Relaxed structures from a DFT study of gaseous OsO2Cl2; name: dichlorodioxoosmium

They can include metastable forms and fragments. An ion may have rearranged or come apart. Learned potentials proposed many of the starting structures.

The neutral form of OsO2Cl2 (2 Cl, 2 O and 1 Os atoms, singlet), relaxed in ωB97X-D3(BJ):
5
pbc="F F F"
Os -0.196 0.028 0.278
O -1.783 -0.48 0.146
O 0.516 0.662 1.652
Cl 0.313 1.318 -1.477
Cl 1.149 -1.529 -0.599

The cation of OsO2Cl2 (2 Cl, 2 O and 1 Os atoms, charge +1, doublet), relaxed in ωB97X-D3(BJ):
5
pbc="F F F"
Os -0.133 0.043 0.168
O -1.741 -0.35 0.09
O 0.439 0.762 1.547
Cl 0.387 1.264 -1.544
Cl 1.049 -1.719 -0.26

The anion of OsO2Cl2 (2 Cl, 2 O and 1 Os atoms, charge -1, doublet), relaxed in ωB97X-D3(BJ):
5
pbc="F F F"
Os -0.178 0.015 0.241
O -1.825 -0.489 0.249
O 0.401 0.634 1.744
Cl 0.351 1.375 -1.543
Cl 1.251 -1.534 -0.691
